Relaxed structures: Fm-3m Yb(110) on P42/mnm MgF2(110)

3 cells of Yb(110) on 3 of MgF2(110), with [1-1-2] along [1-10]; the film is strained by −1.0% and −2.0% in the plane and +0.8% along its normal. The learned potential PET-MAD placed the film on the substrate, for up to three pairs of terminations. DFT then relaxed up to 6 Å on each side of the interface, with the rest of the substrate held and the rest of the film rigid, and the same atoms of each slab alone.

The interface (F72Mg36Yb21), relaxed in r2SCAN+rVV10:
129
Lattice="0 6.4861 0 -9.08 0 0 0 0 46.08" pbc="T T F"
F -6.056 0.006 6.682
F -3.029 0.006 6.682
F -0.003 0.006 6.682
Mg -7.568 0.001 7.833
Mg -4.542 0.001 7.833
Mg -1.515 0.001 7.833
F -7.565 2.018 7.881
F -4.538 2.018 7.881
F -1.512 2.018 7.881
F -7.565 4.469 7.869
F -4.538 4.469 7.869
F -1.511 4.469 7.869
Mg -9.078 3.244 8.088
Mg -6.052 3.244 8.088
Mg -3.025 3.244 8.088
F -6.055 6.482 9.239
F -3.029 6.482 9.239
F -0.002 6.482 9.239
F -6.053 3.248 9.995
F -3.027 3.248 9.995
F 0 3.248 9.995
Mg -6.053 0 11.212
Mg -3.026 0 11.212
Mg 0 0 11.212
F -7.566 1.288 11.244
F -4.54 1.288 11.244
F -1.513 1.288 11.244
F -7.566 5.201 11.25
F -4.539 5.201 11.25
F -1.513 5.201 11.25
Mg -7.567 3.245 11.292
Mg -4.54 3.245 11.292
Mg -1.513 3.245 11.292
F -6.053 3.243 12.543
F -3.027 3.243 12.543
F 0 3.243 12.543
F -6.053 0 13.226
F -3.027 0 13.226
F 0 0 13.226
Mg -7.567 0 14.506
Mg -4.54 0 14.506
Mg -1.513 0 14.506
F -7.567 1.963 14.506
F -4.54 1.963 14.506
F -1.513 1.963 14.506
Mg -6.053 3.243 14.506
Mg -3.027 3.243 14.506
Mg 0 3.243 14.506
F -7.567 4.523 14.506
F -4.54 4.523 14.506
F -1.513 4.523 14.506
F -6.053 0 15.785
F -3.027 0 15.785
F 0 0 15.785
F -6.053 3.243 16.469
F -3.027 3.243 16.469
F 0 3.243 16.469
Mg -6.053 0 17.749
Mg -3.027 0 17.749
Mg 0 0 17.749
F -7.567 1.28 17.749
F -4.54 1.28 17.749
F -1.513 1.28 17.749
Mg -7.567 3.243 17.749
Mg -4.54 3.243 17.749
Mg -1.513 3.243 17.749
F -7.567 5.206 17.749
F -4.54 5.206 17.749
F -1.513 5.206 17.749
F -6.053 3.243 19.029
F -3.027 3.243 19.029
F 0 3.243 19.029
F -6.053 0 19.712
F -3.027 0 19.712
F 0 0 19.712
Mg -1.515 0 21.013
F -7.564 1.957 20.991
F -4.547 1.964 21.015
F -1.51 1.965 21.008
Mg -9.069 3.241 21.007
Mg -6.064 3.245 21.006
Mg -3.027 3.243 20.975
F -7.57 4.528 20.987
F -4.545 4.52 21.003
F -1.506 4.522 21.011
Mg -7.567 6.485 20.997
Mg -4.538 6.484 21.01
F -9.07 0.017 22.305
F -6.062 6.463 22.301
F -3.028 6.484 22.305
F -3.027 3.248 22.932
F -6.101 3.246 22.98
F -9.032 3.252 22.982
F -4.541 1.254 24.211
Mg -4.54 3.196 24.17
Mg -1.514 3.296 24.174
F -1.512 5.237 24.218
Mg -3.027 0.002 24.339
Mg -0.014 0.033 24.282
F -7.537 1.274 24.32
F -1.546 1.311 24.258
F -7.593 5.218 24.335
F -4.51 5.181 24.266
Mg -6.039 6.46 24.27
Mg -7.566 3.245 24.407
F -3.029 3.242 25.541
F -0.123 3.154 25.546
F -5.928 3.328 25.544
Yb -1.421 2.216 27.278
Yb -4.602 4.226 27.28
Yb -7.552 6.46 27.726
Yb -4.496 1.03 29.246
Yb -1.535 5.421 29.245
Yb -7.557 3.219 29.422
Yb -1.507 2.156 31.05
Yb -4.534 4.301 31.047
Yb -7.562 6.468 31.203
Yb -4.537 1.068 32.883
Yb -7.564 3.23 32.883
Yb -1.51 5.391 32.883
Yb -1.512 2.146 34.909
Yb -4.539 4.308 34.909
Yb -7.566 6.47 34.909
Yb -4.542 1.061 36.849
Yb -7.568 3.223 36.849
Yb -1.515 5.385 36.849
Yb -1.513 2.14 38.856
Yb -4.54 4.303 38.856
Yb -7.566 6.465 38.856

The strained slab of Fm-3m Yb(110) alone (Yb21), relaxed in r2SCAN+rVV10:
21
Lattice="0 6.4861 0 -9.08 0 0 0 0 25.6" pbc="T T F"
Yb -1.505 2.144 7.332
Yb -4.531 4.306 7.332
Yb -7.558 6.468 7.332
Yb -4.532 1.063 9.186
Yb -7.558 3.225 9.186
Yb -1.505 5.387 9.186
Yb -1.505 2.145 10.989
Yb -4.532 4.307 10.989
Yb -7.558 6.469 10.989
Yb -4.531 1.065 12.79
Yb -7.558 3.227 12.79
Yb -1.505 5.389 12.79
Yb -1.507 2.143 14.816
Yb -4.533 4.305 14.816
Yb -7.56 6.467 14.816
Yb -4.536 1.059 16.756
Yb -7.563 3.221 16.756
Yb -1.509 5.383 16.756
Yb -1.508 2.138 18.763
Yb -4.534 4.3 18.763
Yb -7.561 6.462 18.763
